Relaxed structures from a DFT study of an adlayer of CH3C on Mo/N-terminated β-Mo2N(001)

They can include metastable forms and reference structures, such as a clean host or a free molecule. Learned potentials proposed many of the starting structures, and made any amorphous part.

A slab (C6H9Mo72N36), relaxed in rev-vdW-DF2 with the first 72 atoms held:
123
Lattice="12.0037 0 0 -3.0009 9.0027 0 0 0 27.5" pbc="T T F"
Mo 1.511 1.5 6
Mo 7.512 1.5 6
Mo -1.49 4.501 6
Mo 4.511 4.501 6
Mo 1.51 7.502 6
Mo 7.512 7.502 6
N 0.01 0 6.094
N 6.012 0 6.094
N 3.011 3.001 6.094
N 9.013 3.001 6.094
N 0.01 6.002 6.094
N 6.012 6.002 6.094
Mo 4.511 1.5 6.189
Mo 10.513 1.5 6.189
Mo 1.511 4.501 6.189
Mo 7.512 4.501 6.189
Mo -1.49 7.502 6.189
Mo 4.511 7.502 6.189
Mo 3.011 0 7.997
Mo 9.013 0 7.997
Mo 0.01 3.001 7.997
Mo 6.012 3.001 7.997
Mo 3.011 6.002 7.997
Mo 9.013 6.002 7.997
N 1.511 1.5 8.091
N 7.512 1.5 8.091
N -1.49 4.501 8.091
N 4.511 4.501 8.091
N 1.51 7.502 8.091
N 7.512 7.502 8.091
Mo 0.01 0 8.185
Mo 6.012 0 8.185
Mo 3.011 3.001 8.185
Mo 9.013 3.001 8.185
Mo 0.01 6.002 8.185
Mo 6.012 6.002 8.185
Mo 4.511 1.5 9.993
Mo 10.513 1.5 9.993
Mo 1.511 4.501 9.993
Mo 7.512 4.501 9.993
Mo -1.49 7.502 9.993
Mo 4.511 7.502 9.993
N 3.011 0 10.088
N 9.013 0 10.088
N 0.01 3.001 10.088
N 6.012 3.001 10.088
N 3.011 6.002 10.088
N 9.013 6.002 10.088
Mo 1.511 1.5 10.182
Mo 7.512 1.5 10.182
Mo -1.49 4.501 10.182
Mo 4.511 4.501 10.182
Mo 1.51 7.502 10.182
Mo 7.512 7.502 10.182
Mo 0.01 0 11.99
Mo 6.012 0 11.99
Mo 3.011 3.001 11.99
Mo 9.013 3.001 11.99
Mo 0.01 6.002 11.99
Mo 6.012 6.002 11.99
N 4.511 1.5 12.084
N 10.513 1.5 12.084
N 1.511 4.501 12.084
N 7.512 4.501 12.084
N -1.49 7.502 12.084
N 4.511 7.502 12.084
Mo 3.011 0 12.178
Mo 9.013 0 12.178
Mo 0.01 3.001 12.178
Mo 6.012 3.001 12.178
Mo 3.011 6.002 12.178
Mo 9.013 6.002 12.178
N 6.012 0.003 14.082
N 3.013 3 14.082
N 9.013 3.004 14.082
N 0.01 6.005 14.082
N 6.013 6.001 14.082
N -2.989 9.002 14.082
Mo 1.523 1.488 14.194
Mo 4.517 1.506 14.168
Mo 7.5 1.512 14.194
Mo 10.514 1.502 14.198
Mo -1.503 4.512 14.194
Mo 1.512 4.503 14.198
Mo 4.524 4.489 14.194
Mo 7.518 4.507 14.168
Mo -1.485 7.508 14.168
Mo 1.498 7.513 14.194
Mo 4.513 7.504 14.198
Mo 7.525 7.49 14.194
Mo 9.017 0.004 15.999
Mo 0.014 3.004 15.999
Mo 3.015 6.005 15.998
Mo 5.882 0.116 16.081
Mo 3.132 2.876 16.081
Mo 8.883 3.117 16.081
Mo 6.132 5.876 16.081
Mo -0.119 6.118 16.081
Mo -2.87 8.877 16.081
Mo 6.008 2.997 16.204
Mo 9.009 5.998 16.204
Mo 0.006 8.999 16.204
N 7.55 1.449 16.353
N 1.466 1.544 16.353
N -1.452 4.45 16.353
N 4.466 4.545 16.354
N 1.549 7.45 16.353
N 7.467 7.546 16.354
C 4.508 1.497 17.077
C 7.508 4.498 17.077
C -1.494 7.498 17.077
C 4.468 1.462 18.616
C 7.473 4.457 18.616
C -1.536 7.463 18.616
H 3.741 0.712 18.988
H 6.707 3.747 18.988
H 9.761 6.694 18.987
H 5.446 1.194 19.06
H 4.166 2.433 19.055
H 8.437 4.135 19.055
H 7.226 5.441 19.06
H -0.551 7.223 19.062
H -1.865 8.426 19.053

A slab (C6H9Mo72N36), relaxed in rev-vdW-DF2 with the first 72 atoms held:
123
Lattice="12.0037 0 0 -3.0009 9.0027 0 0 0 27.5" pbc="T T F"
Mo 1.511 1.5 6
Mo 7.512 1.5 6
Mo -1.49 4.501 6
Mo 4.511 4.501 6
Mo 1.51 7.502 6
Mo 7.512 7.502 6
N 0.01 0 6.094
N 6.012 0 6.094
N 3.011 3.001 6.094
N 9.013 3.001 6.094
N 0.01 6.002 6.094
N 6.012 6.002 6.094
Mo 4.511 1.5 6.189
Mo 10.513 1.5 6.189
Mo 1.511 4.501 6.189
Mo 7.512 4.501 6.189
Mo -1.49 7.502 6.189
Mo 4.511 7.502 6.189
Mo 3.011 0 7.997
Mo 9.013 0 7.997
Mo 0.01 3.001 7.997
Mo 6.012 3.001 7.997
Mo 3.011 6.002 7.997
Mo 9.013 6.002 7.997
N 1.511 1.5 8.091
N 7.512 1.5 8.091
N -1.49 4.501 8.091
N 4.511 4.501 8.091
N 1.51 7.502 8.091
N 7.512 7.502 8.091
Mo 0.01 0 8.185
Mo 6.012 0 8.185
Mo 3.011 3.001 8.185
Mo 9.013 3.001 8.185
Mo 0.01 6.002 8.185
Mo 6.012 6.002 8.185
Mo 4.511 1.5 9.993
Mo 10.513 1.5 9.993
Mo 1.511 4.501 9.993
Mo 7.512 4.501 9.993
Mo -1.49 7.502 9.993
Mo 4.511 7.502 9.993
N 3.011 0 10.088
N 9.013 0 10.088
N 0.01 3.001 10.088
N 6.012 3.001 10.088
N 3.011 6.002 10.088
N 9.013 6.002 10.088
Mo 1.511 1.5 10.182
Mo 7.512 1.5 10.182
Mo -1.49 4.501 10.182
Mo 4.511 4.501 10.182
Mo 1.51 7.502 10.182
Mo 7.512 7.502 10.182
Mo 0.01 0 11.99
Mo 6.012 0 11.99
Mo 3.011 3.001 11.99
Mo 9.013 3.001 11.99
Mo 0.01 6.002 11.99
Mo 6.012 6.002 11.99
N 4.511 1.5 12.084
N 10.513 1.5 12.084
N 1.511 4.501 12.084
N 7.512 4.501 12.084
N -1.49 7.502 12.084
N 4.511 7.502 12.084
Mo 3.011 0 12.178
Mo 9.013 0 12.178
Mo 0.01 3.001 12.178
Mo 6.012 3.001 12.178
Mo 3.011 6.002 12.178
Mo 9.013 6.002 12.178
N 5.999 0.002 14.068
N 3.014 3.013 14.082
N 9.028 2.985 14.074
N -0.005 6.014 14.079
N 6.014 5.993 14.099
N -2.995 8.995 14.051
Mo 4.443 1.439 14.174
Mo 1.52 1.518 14.168
Mo 7.548 1.474 14.173
Mo 10.523 1.499 14.207
Mo -1.463 4.469 14.174
Mo 1.465 4.468 14.186
Mo 4.519 4.491 14.201
Mo 7.498 4.468 14.186
Mo 1.477 7.515 14.198
Mo 4.553 7.529 14.157
Mo 7.474 7.512 14.191
Mo -1.422 7.594 14.222
Mo 3.036 0.026 16.006
Mo 11.983 0.03 16.039
Mo 0.088 3.071 16.069
Mo 2.854 3.107 16.086
Mo 6.139 3.134 16.083
Mo 8.878 3.116 16.083
Mo 0.141 5.896 16.082
Mo 8.905 5.895 16.056
Mo 6.089 5.997 16.128
Mo 3.157 8.877 16.051
Mo 5.929 8.882 16.093
Mo 2.997 5.973 16.241
N 1.508 1.463 16.344
N 7.527 1.483 16.316
N 4.521 4.427 16.325
N -1.482 4.494 16.306
N 7.582 7.546 16.372
N 1.467 7.569 16.361
C 4.491 7.371 16.981
C 1.523 4.527 17.116
C 7.503 4.558 17.134
H 3.206 6.091 18.275
C 4.035 6.895 18.349
C 1.349 4.39 18.638
C 7.482 4.603 18.67
H 0.557 3.655 18.888
H 4.812 6.38 18.94
H 3.557 7.673 18.968
H 2.269 4.035 19.141
H 6.588 4.109 19.093
H 8.361 4.095 19.109
H 1.051 5.34 19.122
H 7.495 5.641 19.056

A slab (C10H15Mo72N36), relaxed in rev-vdW-DF2 with the first 72 atoms held:
133
Lattice="12.0037 0 0 -3.0009 9.0027 0 0 0 27.5" pbc="T T F"
Mo 1.511 1.5 6
Mo 7.512 1.5 6
Mo -1.49 4.501 6
Mo 4.511 4.501 6
Mo 1.51 7.502 6
Mo 7.512 7.502 6
N 0.01 0 6.094
N 6.012 0 6.094
N 3.011 3.001 6.094
N 9.013 3.001 6.094
N 0.01 6.002 6.094
N 6.012 6.002 6.094
Mo 4.511 1.5 6.189
Mo 10.513 1.5 6.189
Mo 1.511 4.501 6.189
Mo 7.512 4.501 6.189
Mo -1.49 7.502 6.189
Mo 4.511 7.502 6.189
Mo 3.011 0 7.997
Mo 9.013 0 7.997
Mo 0.01 3.001 7.997
Mo 6.012 3.001 7.997
Mo 3.011 6.002 7.997
Mo 9.013 6.002 7.997
N 1.511 1.5 8.091
N 7.512 1.5 8.091
N -1.49 4.501 8.091
N 4.511 4.501 8.091
N 1.51 7.502 8.091
N 7.512 7.502 8.091
Mo 0.01 0 8.185
Mo 6.012 0 8.185
Mo 3.011 3.001 8.185
Mo 9.013 3.001 8.185
Mo 0.01 6.002 8.185
Mo 6.012 6.002 8.185
Mo 4.511 1.5 9.993
Mo 10.513 1.5 9.993
Mo 1.511 4.501 9.993
Mo 7.512 4.501 9.993
Mo -1.49 7.502 9.993
Mo 4.511 7.502 9.993
N 3.011 0 10.088
N 9.013 0 10.088
N 0.01 3.001 10.088
N 6.012 3.001 10.088
N 3.011 6.002 10.088
N 9.013 6.002 10.088
Mo 1.511 1.5 10.182
Mo 7.512 1.5 10.182
Mo -1.49 4.501 10.182
Mo 4.511 4.501 10.182
Mo 1.51 7.502 10.182
Mo 7.512 7.502 10.182
Mo 0.01 0 11.99
Mo 6.012 0 11.99
Mo 3.011 3.001 11.99
Mo 9.013 3.001 11.99
Mo 0.01 6.002 11.99
Mo 6.012 6.002 11.99
N 4.511 1.5 12.084
N 10.513 1.5 12.084
N 1.511 4.501 12.084
N 7.512 4.501 12.084
N -1.49 7.502 12.084
N 4.511 7.502 12.084
Mo 3.011 0 12.178
Mo 9.013 0 12.178
Mo 0.01 3.001 12.178
Mo 6.012 3.001 12.178
Mo 3.011 6.002 12.178
Mo 9.013 6.002 12.178
N 0.005 0.011 14.071
Mo 10.501 1.501 14.148
N 3.024 3.019 14.078
N 9.015 3.008 14.085
N 0.011 6.007 14.099
N 6.022 6.01 14.103
N 2.995 9 14.069
Mo 1.511 1.513 14.18
Mo 4.476 1.476 14.179
Mo 7.52 1.5 14.185
Mo -1.473 4.495 14.207
Mo 1.456 4.457 14.172
Mo 4.543 4.486 14.218
Mo 7.452 4.453 14.174
Mo -1.45 7.523 14.154
Mo 1.462 7.537 14.232
Mo 4.568 7.537 14.158
Mo 7.478 7.54 14.213
Mo 0.143 3.144 16.067
Mo 6.118 3.134 16.146
Mo 2.858 3.161 16.102
Mo 8.841 3.158 16.082
Mo 0.069 5.989 16.127
Mo 6.061 5.994 16.133
Mo -2.798 8.858 16.053
Mo 3.209 8.899 16.082
Mo 5.895 8.874 16.093
Mo 2.971 5.969 16.232
Mo 8.984 5.977 16.23
Mo -0.088 8.883 16.178
N 1.472 1.519 16.322
N 7.575 1.515 16.34
N 10.52 4.429 16.339
C 4.493 1.496 16.443
N 4.527 4.469 16.373
N 1.537 7.557 16.368
N 7.53 7.594 16.356
C -1.518 7.35 16.988
C 4.467 7.379 16.981
C 1.513 4.577 17.121
C 7.499 4.586 17.125
C 4.278 1.26 17.932
H 3.488 0.444 18.149
H 3.204 6.088 18.283
H 9.233 6.089 18.314
C -1.952 6.888 18.371
C 4.025 6.892 18.352
H 5.176 0.885 18.471
H 3.9 2.142 18.491
C 1.352 4.477 18.65
C 7.352 4.512 18.658
H 0.548 3.772 18.934
H 4.816 6.387 18.933
H 6.507 3.862 18.96
H -1.16 6.388 18.956
H -2.417 7.678 18.986
H 3.553 7.668 18.981
H 8.253 4.094 19.148
H 1.096 5.451 19.113
H 7.163 5.504 19.117
H 2.273 4.115 19.151

A slab (C10H15Mo72N36), relaxed in rev-vdW-DF2 with the first 72 atoms held:
133
Lattice="12.0037 0 0 -3.0009 9.0027 0 0 0 27.5" pbc="T T F"
Mo 1.511 1.5 6
Mo 7.512 1.5 6
Mo -1.49 4.501 6
Mo 4.511 4.501 6
Mo 1.51 7.502 6
Mo 7.512 7.502 6
N 0.01 0 6.094
N 6.012 0 6.094
N 3.011 3.001 6.094
N 9.013 3.001 6.094
N 0.01 6.002 6.094
N 6.012 6.002 6.094
Mo 4.511 1.5 6.189
Mo 10.513 1.5 6.189
Mo 1.511 4.501 6.189
Mo 7.512 4.501 6.189
Mo -1.49 7.502 6.189
Mo 4.511 7.502 6.189
Mo 3.011 0 7.997
Mo 9.013 0 7.997
Mo 0.01 3.001 7.997
Mo 6.012 3.001 7.997
Mo 3.011 6.002 7.997
Mo 9.013 6.002 7.997
N 1.511 1.5 8.091
N 7.512 1.5 8.091
N -1.49 4.501 8.091
N 4.511 4.501 8.091
N 1.51 7.502 8.091
N 7.512 7.502 8.091
Mo 0.01 0 8.185
Mo 6.012 0 8.185
Mo 3.011 3.001 8.185
Mo 9.013 3.001 8.185
Mo 0.01 6.002 8.185
Mo 6.012 6.002 8.185
Mo 4.511 1.5 9.993
Mo 10.513 1.5 9.993
Mo 1.511 4.501 9.993
Mo 7.512 4.501 9.993
Mo -1.49 7.502 9.993
Mo 4.511 7.502 9.993
N 3.011 0 10.088
N 9.013 0 10.088
N 0.01 3.001 10.088
N 6.012 3.001 10.088
N 3.011 6.002 10.088
N 9.013 6.002 10.088
Mo 1.511 1.5 10.182
Mo 7.512 1.5 10.182
Mo -1.49 4.501 10.182
Mo 4.511 4.501 10.182
Mo 1.51 7.502 10.182
Mo 7.512 7.502 10.182
Mo 0.01 0 11.99
Mo 6.012 0 11.99
Mo 3.011 3.001 11.99
Mo 9.013 3.001 11.99
Mo 0.01 6.002 11.99
Mo 6.012 6.002 11.99
N 4.511 1.5 12.084
N 10.513 1.5 12.084
N 1.511 4.501 12.084
N 7.512 4.501 12.084
N -1.49 7.502 12.084
N 4.511 7.502 12.084
Mo 3.011 0 12.178
Mo 9.013 0 12.178
Mo 0.01 3.001 12.178
Mo 6.012 3.001 12.178
Mo 3.011 6.002 12.178
Mo 9.013 6.002 12.178
N 0.012 0.005 14.099
N 6.022 0.008 14.102
N 2.996 2.998 14.068
N 9.009 3.012 14.07
Mo 7.503 4.504 14.148
N 0.024 6.02 14.079
N 6.015 6.01 14.086
Mo 1.464 1.535 14.23
Mo 4.571 1.537 14.158
Mo 7.48 1.538 14.21
Mo 10.556 1.524 14.154
Mo -1.489 4.514 14.179
Mo 1.479 4.481 14.179
Mo 4.519 4.5 14.185
Mo -1.543 7.461 14.172
Mo 1.544 7.486 14.221
Mo 4.455 7.457 14.174
Mo 7.53 7.497 14.21
Mo 3.209 2.897 16.082
Mo 5.895 2.871 16.093
Mo 9.206 2.856 16.052
Mo 3.118 6.134 16.147
Mo 9.147 6.144 16.067
Mo -0.144 6.161 16.102
Mo 5.841 6.159 16.083
Mo -2.934 8.987 16.128
Mo 3.057 8.993 16.133
Mo -0.086 2.88 16.176
Mo -0.028 8.971 16.233
Mo 5.983 8.978 16.231
N 4.576 4.515 16.34
N 10.475 4.519 16.322
N 7.519 7.428 16.343
N 1.537 1.554 16.367
N 7.53 1.591 16.353
C 1.494 4.496 16.443
N 1.526 7.468 16.377
C 10.486 1.349 16.988
C 4.467 1.377 16.983
C -1.486 7.578 17.121
C 4.499 7.587 17.124
C 1.28 4.261 17.932
H 0.487 3.45 18.151
H 3.201 0.094 18.287
H 9.236 0.088 18.316
C 4.025 0.894 18.354
C 10.053 0.889 18.372
H 2.177 3.881 18.47
H 0.908 5.145 18.492
C -1.643 7.477 18.65
C 4.352 7.511 18.658
H 4.816 0.388 18.936
H 9.558 6.771 18.936
H 10.846 0.392 18.958
H 3.557 1.673 18.982
H 9.587 1.679 18.986
H 3.513 6.853 18.959
H -0.72 7.118 19.149
H 5.257 7.102 19.148
H -1.9 8.451 19.114
H 4.152 8.501 19.117

A slab (C10H15Mo72N36), relaxed in rev-vdW-DF2 with the first 72 atoms held:
133
Lattice="12.0037 0 0 -3.0009 9.0027 0 0 0 27.5" pbc="T T F"
Mo 1.511 1.5 6
Mo 7.512 1.5 6
Mo -1.49 4.501 6
Mo 4.511 4.501 6
Mo 1.51 7.502 6
Mo 7.512 7.502 6
N 0.01 0 6.094
N 6.012 0 6.094
N 3.011 3.001 6.094
N 9.013 3.001 6.094
N 0.01 6.002 6.094
N 6.012 6.002 6.094
Mo 4.511 1.5 6.189
Mo 10.513 1.5 6.189
Mo 1.511 4.501 6.189
Mo 7.512 4.501 6.189
Mo -1.49 7.502 6.189
Mo 4.511 7.502 6.189
Mo 3.011 0 7.997
Mo 9.013 0 7.997
Mo 0.01 3.001 7.997
Mo 6.012 3.001 7.997
Mo 3.011 6.002 7.997
Mo 9.013 6.002 7.997
N 1.511 1.5 8.091
N 7.512 1.5 8.091
N -1.49 4.501 8.091
N 4.511 4.501 8.091
N 1.51 7.502 8.091
N 7.512 7.502 8.091
Mo 0.01 0 8.185
Mo 6.012 0 8.185
Mo 3.011 3.001 8.185
Mo 9.013 3.001 8.185
Mo 0.01 6.002 8.185
Mo 6.012 6.002 8.185
Mo 4.511 1.5 9.993
Mo 10.513 1.5 9.993
Mo 1.511 4.501 9.993
Mo 7.512 4.501 9.993
Mo -1.49 7.502 9.993
Mo 4.511 7.502 9.993
N 3.011 0 10.088
N 9.013 0 10.088
N 0.01 3.001 10.088
N 6.012 3.001 10.088
N 3.011 6.002 10.088
N 9.013 6.002 10.088
Mo 1.511 1.5 10.182
Mo 7.512 1.5 10.182
Mo -1.49 4.501 10.182
Mo 4.511 4.501 10.182
Mo 1.51 7.502 10.182
Mo 7.512 7.502 10.182
Mo 0.01 0 11.99
Mo 6.012 0 11.99
Mo 3.011 3.001 11.99
Mo 9.013 3.001 11.99
Mo 0.01 6.002 11.99
Mo 6.012 6.002 11.99
N 4.511 1.5 12.084
N 10.513 1.5 12.084
N 1.511 4.501 12.084
N 7.512 4.501 12.084
N -1.49 7.502 12.084
N 4.511 7.502 12.084
Mo 3.011 0 12.178
Mo 9.013 0 12.178
Mo 0.01 3.001 12.178
Mo 6.012 3.001 12.178
Mo 3.011 6.002 12.178
Mo 9.013 6.002 12.178
N 0.008 0.001 14.096
N 6.018 0.006 14.11
N 2.995 2.994 14.079
N 9.007 3.009 14.069
Mo 7.505 4.505 14.147
N 0.023 6.017 14.077
N 6.012 6.005 14.083
Mo 1.466 1.535 14.225
Mo 4.563 1.534 14.163
Mo 7.487 1.527 14.211
Mo 10.552 1.519 14.155
Mo -1.496 4.514 14.18
Mo 1.487 4.48 14.182
Mo 4.512 4.501 14.19
Mo -1.556 7.449 14.161
Mo 1.551 7.478 14.225
Mo 4.46 7.468 14.171
Mo 7.528 7.49 14.207
Mo 6.02 0.004 16.142
Mo 3.207 2.872 16.1
Mo 5.891 2.866 16.081
Mo 9.205 2.856 16.052
Mo -0.137 6.165 16.1
Mo 5.835 6.16 16.078
Mo 9.163 6.158 16.086
Mo -2.933 8.997 16.128
Mo 3.028 0.013 16.191
Mo -0.085 2.885 16.178
Mo 3.112 6.131 16.153
Mo 5.979 8.975 16.228
N 4.571 4.508 16.342
N 10.472 4.521 16.319
N 7.518 7.426 16.339
N 1.54 1.55 16.37
N 7.523 1.59 16.357
N 1.52 7.473 16.4
C 1.496 4.495 16.451
C 10.489 1.347 16.981
C 4.485 1.392 17.069
C -1.436 7.631 17.072
C 4.488 7.589 17.113
C 1.28 4.237 17.935
H 0.474 3.432 18.142
H 9.244 0.092 18.323
C 10.071 0.882 18.369
H 2.169 3.833 18.467
H 0.918 5.116 18.508
C 4.431 1.241 18.604
C 4.33 7.521 18.646
C -1.359 7.79 18.605
H 4.535 0.186 18.932
H 10.869 0.374 18.941
H 3.48 6.876 18.945
H -1.491 8.842 18.932
H 3.485 1.618 19.039
H 9.627 1.676 18.993
H -0.393 7.446 19.024
H 5.25 1.805 19.088
H 5.226 7.099 19.14
H -2.148 7.199 19.105
H 4.142 8.514 19.101

A slab (C10H15Mo72N36), relaxed in rev-vdW-DF2 with the first 72 atoms held:
133
Lattice="12.0037 0 0 -3.0009 9.0027 0 0 0 27.5" pbc="T T F"
Mo 1.511 1.5 6
Mo 7.512 1.5 6
Mo -1.49 4.501 6
Mo 4.511 4.501 6
Mo 1.51 7.502 6
Mo 7.512 7.502 6
N 0.01 0 6.094
N 6.012 0 6.094
N 3.011 3.001 6.094
N 9.013 3.001 6.094
N 0.01 6.002 6.094
N 6.012 6.002 6.094
Mo 4.511 1.5 6.189
Mo 10.513 1.5 6.189
Mo 1.511 4.501 6.189
Mo 7.512 4.501 6.189
Mo -1.49 7.502 6.189
Mo 4.511 7.502 6.189
Mo 3.011 0 7.997
Mo 9.013 0 7.997
Mo 0.01 3.001 7.997
Mo 6.012 3.001 7.997
Mo 3.011 6.002 7.997
Mo 9.013 6.002 7.997
N 1.511 1.5 8.091
N 7.512 1.5 8.091
N -1.49 4.501 8.091
N 4.511 4.501 8.091
N 1.51 7.502 8.091
N 7.512 7.502 8.091
Mo 0.01 0 8.185
Mo 6.012 0 8.185
Mo 3.011 3.001 8.185
Mo 9.013 3.001 8.185
Mo 0.01 6.002 8.185
Mo 6.012 6.002 8.185
Mo 4.511 1.5 9.993
Mo 10.513 1.5 9.993
Mo 1.511 4.501 9.993
Mo 7.512 4.501 9.993
Mo -1.49 7.502 9.993
Mo 4.511 7.502 9.993
N 3.011 0 10.088
N 9.013 0 10.088
N 0.01 3.001 10.088
N 6.012 3.001 10.088
N 3.011 6.002 10.088
N 9.013 6.002 10.088
Mo 1.511 1.5 10.182
Mo 7.512 1.5 10.182
Mo -1.49 4.501 10.182
Mo 4.511 4.501 10.182
Mo 1.51 7.502 10.182
Mo 7.512 7.502 10.182
Mo 0.01 0 11.99
Mo 6.012 0 11.99
Mo 3.011 3.001 11.99
Mo 9.013 3.001 11.99
Mo 0.01 6.002 11.99
Mo 6.012 6.002 11.99
N 4.511 1.5 12.084
N 10.513 1.5 12.084
N 1.511 4.501 12.084
N 7.512 4.501 12.084
N -1.49 7.502 12.084
N 4.511 7.502 12.084
Mo 3.011 0 12.178
Mo 9.013 0 12.178
Mo 0.01 3.001 12.178
Mo 6.012 3.001 12.178
Mo 3.011 6.002 12.178
Mo 9.013 6.002 12.178
N 0.021 0.013 14.076
N 6.016 0.004 14.084
N 3.019 3.004 14.1
N 9.013 3.004 14.103
N -0.005 5.997 14.067
N 6.007 6.006 14.086
Mo 4.503 7.497 14.148
Mo 4.44 1.442 14.164
Mo 1.536 1.484 14.213
Mo 7.534 1.488 14.208
Mo 10.463 1.465 14.169
Mo 1.566 4.535 14.158
Mo 4.485 4.532 14.223
Mo 7.55 4.521 14.156
Mo 10.475 4.527 14.23
Mo -1.517 7.486 14.181
Mo 1.515 7.501 14.184
Mo 7.51 7.512 14.185
Mo 9.147 0.142 16.07
Mo 5.844 0.165 16.082
Mo 11.857 0.16 16.098
Mo 3.063 3.003 16.133
Mo 9.037 3.006 16.133
Mo 6.202 5.837 16.078
Mo 0.207 5.901 16.081
Mo 2.894 5.879 16.094
Mo 3.13 0.147 16.159
Mo -0.038 2.964 16.231
Mo 6.021 3.006 16.197
Mo 8.916 5.883 16.162
N 7.519 1.435 16.347
N 1.575 7.521 16.337
N 7.469 7.514 16.322
N 1.526 1.468 16.368
N -1.469 4.557 16.368
N 4.531 4.588 16.373
C -1.501 7.501 16.435
C 1.465 4.376 16.972
C 4.539 1.63 17.089
C 10.508 1.574 17.116
C 7.509 4.367 17.077
C -1.715 7.265 17.924
H 9.48 6.472 18.139
H 0.206 3.097 18.287
C 1.041 3.886 18.347
H -0.825 6.868 18.46
H -2.066 8.155 18.489
C 10.336 1.472 18.643
C 4.552 1.775 18.625
C 7.404 4.165 18.604
H 9.526 0.77 18.922
H 7.159 3.119 18.88
H 1.836 3.369 18.913
H 4.535 2.834 18.954
H 0.593 4.667 18.987
H 11.252 1.107 19.149
H 3.671 1.285 19.081
H 5.443 1.308 19.086
H 10.077 2.446 19.105
H 8.358 4.401 19.111
H 6.629 4.807 19.065

A slab (C12H18Mo72N36), relaxed in rev-vdW-DF2 with the first 72 atoms held:
138
Lattice="12.0037 0 0 -3.0009 9.0027 0 0 0 27.5" pbc="T T F"
Mo 1.511 1.5 6
Mo 7.512 1.5 6
Mo -1.49 4.501 6
Mo 4.511 4.501 6
Mo 1.51 7.502 6
Mo 7.512 7.502 6
N 0.01 0 6.094
N 6.012 0 6.094
N 3.011 3.001 6.094
N 9.013 3.001 6.094
N 0.01 6.002 6.094
N 6.012 6.002 6.094
Mo 4.511 1.5 6.189
Mo 10.513 1.5 6.189
Mo 1.511 4.501 6.189
Mo 7.512 4.501 6.189
Mo -1.49 7.502 6.189
Mo 4.511 7.502 6.189
Mo 3.011 0 7.997
Mo 9.013 0 7.997
Mo 0.01 3.001 7.997
Mo 6.012 3.001 7.997
Mo 3.011 6.002 7.997
Mo 9.013 6.002 7.997
N 1.511 1.5 8.091
N 7.512 1.5 8.091
N -1.49 4.501 8.091
N 4.511 4.501 8.091
N 1.51 7.502 8.091
N 7.512 7.502 8.091
Mo 0.01 0 8.185
Mo 6.012 0 8.185
Mo 3.011 3.001 8.185
Mo 9.013 3.001 8.185
Mo 0.01 6.002 8.185
Mo 6.012 6.002 8.185
Mo 4.511 1.5 9.993
Mo 10.513 1.5 9.993
Mo 1.511 4.501 9.993
Mo 7.512 4.501 9.993
Mo -1.49 7.502 9.993
Mo 4.511 7.502 9.993
N 3.011 0 10.088
N 9.013 0 10.088
N 0.01 3.001 10.088
N 6.012 3.001 10.088
N 3.011 6.002 10.088
N 9.013 6.002 10.088
Mo 1.511 1.5 10.182
Mo 7.512 1.5 10.182
Mo -1.49 4.501 10.182
Mo 4.511 4.501 10.182
Mo 1.51 7.502 10.182
Mo 7.512 7.502 10.182
Mo 0.01 0 11.99
Mo 6.012 0 11.99
Mo 3.011 3.001 11.99
Mo 9.013 3.001 11.99
Mo 0.01 6.002 11.99
Mo 6.012 6.002 11.99
N 4.511 1.5 12.084
N 10.513 1.5 12.084
N 1.511 4.501 12.084
N 7.512 4.501 12.084
N -1.49 7.502 12.084
N 4.511 7.502 12.084
Mo 3.011 0 12.178
Mo 9.013 0 12.178
Mo 0.01 3.001 12.178
Mo 6.012 3.001 12.178
Mo 3.011 6.002 12.178
Mo 9.013 6.002 12.178
N 0.017 0.009 14.095
N 6.019 0.009 14.094
N 3.003 3.011 14.065
N 9.004 3.011 14.065
N 0.019 6.019 14.075
N 6.021 6.019 14.075
Mo 1.47 1.538 14.214
Mo 4.554 1.514 14.151
Mo 7.471 1.539 14.214
Mo 10.556 1.514 14.151
Mo -1.489 4.516 14.186
Mo 1.472 4.476 14.195
Mo 4.513 4.515 14.186
Mo 7.474 4.477 14.195
Mo -1.546 7.456 14.172
Mo 1.53 7.503 14.209
Mo 4.456 7.456 14.172
Mo 7.532 7.503 14.209
Mo 3.222 2.871 16.071
Mo 9.223 2.871 16.072
Mo 3.137 6.149 16.138
Mo 9.139 6.148 16.138
Mo -0.148 6.171 16.1
Mo 5.854 6.171 16.1
Mo -2.922 8.98 16.12
Mo 3.08 8.981 16.119
Mo -0.095 2.871 16.168
Mo 5.908 2.871 16.167
Mo -0.032 8.961 16.219
Mo 5.97 8.961 16.219
N -1.477 4.525 16.337
N 4.525 4.525 16.337
N 1.542 1.557 16.352
N 7.544 1.556 16.352
C 1.496 4.496 16.409
C 7.498 4.496 16.409
N 1.526 7.469 16.361
N 7.528 7.469 16.361
C 4.478 1.363 16.964
C 10.48 1.363 16.965
C -1.492 7.577 17.131
C 4.51 7.576 17.132
C 1.315 4.269 17.899
C 7.314 4.267 17.899
H 0.523 3.463 18.137
H 6.522 3.459 18.134
H 3.239 0.097 18.302
H 9.243 0.098 18.305
C 4.051 0.901 18.35
C 10.054 0.902 18.352
H 2.224 3.894 18.421
H 8.222 3.891 18.421
H 0.958 5.161 18.46
H 6.955 5.157 18.461
C -1.614 7.485 18.666
C 4.388 7.484 18.667
H 4.857 0.412 18.928
H 10.86 0.417 18.931
H 3.588 1.688 18.971
H 9.589 1.691 18.971
H 3.581 6.794 18.979
H 9.582 6.795 18.979
H -0.686 7.113 19.145
H 5.316 7.112 19.145
H -1.843 8.466 19.13
H 4.159 8.465 19.13
